Crystal record: Ag4CuGaAs (P4/mmm)

This crystal was derived from Pd4CuGaAs (P4/mmm; itself a constructed crystal) by replacing Pd by Ag.

How was it computed?
The geometry is from r2SCAN (our DFT code, 500 eV cutoff) under symmetry constraints. Values from the hybrid HSE06 (our DFT code) and PBEsol (our DFT code) follow a separate relaxation.

Computing times, on virtual CPUs of a shared AMD EPYC server
Method | k-points | One run
r2SCAN (our DFT code) | 9×9×5 | 52 s on 1 CPU
r2SCAN (GPAW) | 9×9×5 | not given
PBEsol (our DFT code) | 9×9×5 | 29 s on 1 CPU
r2SCAN+SOC (our DFT code) | 9×9×5 | 91 s on 1 CPU
r2SCAN-L (VASP) | 9×9×5 | not given
HSE06 (our DFT code) | 7×7×4 | 52 s on 4 CPUs
HISS+SOC (our DFT code) | 7×7×4 | 2.8 min on 16 CPUs
One run is the wall time to compute the 7-atom cell from scratch, at fixed geometry with those k-points, plus any analysis of its bands, orbitals and charges, which differs between methods.

A machine-learned potential finds that this structure, once disturbed, distorts and gains at least 16 meV per atom. HSE06 tends to make a metal's bands too wide and its moments too large, so a GGA is often nearer to measurement. The density of states is a broadened average over interpolated bands, and can be 20% or more from the value at the Fermi level itself.

Where are the atoms?
data_Ag4CuGaAs
_symmetry_space_group_name_H-M 'P4/mmm'
_symmetry_Int_Tables_number 123
_cell_length_a 4.239
_cell_length_b 4.239
_cell_length_c 6.8
_cell_angle_alpha 90
_cell_angle_beta 90
_cell_angle_gamma 90
loop_
_atom_site_label
_atom_site_fract_x
_atom_site_fract_y
_atom_site_fract_z
Cu1 0 0 0
Ga1 0.5 0.5 0
As1 0 0 0.5
Ag1 0 0.5 0.2532

What is known of its stability?
At 0 K, PBEsol finds no imaginary vibration at the zone centre, though the machine-learned potential SevenNet-0 finds it unstable, with imaginary vibration in a supercell of 28 atoms (down to 53i cm⁻¹). In r2SCAN it is unstable against its elements.

What does the calculation predict?
Property | Method and value
Formation energy (eV/atom) | r2SCAN gives 0.115, HSE06 gives 0.064, PBEsol gives 0.091
Volume per atom (Å³) | r2SCAN gives 17.45, HSE06 gives 17.80, PBEsol gives 16.93
Bulk modulus (GPa) | PBEsol gives 102
Density of states at E_F (states/eV per atom) | r2SCAN gives 0.33, HSE06 gives 0.24, PBEsol gives 0.33
Shear modulus (GPa) | PBEsol gives 21
Debye temperature from elasticity (K) | PBEsol gives 203

It has no band gap in r2SCAN. It has none in HSE06 or HISS+SOC either.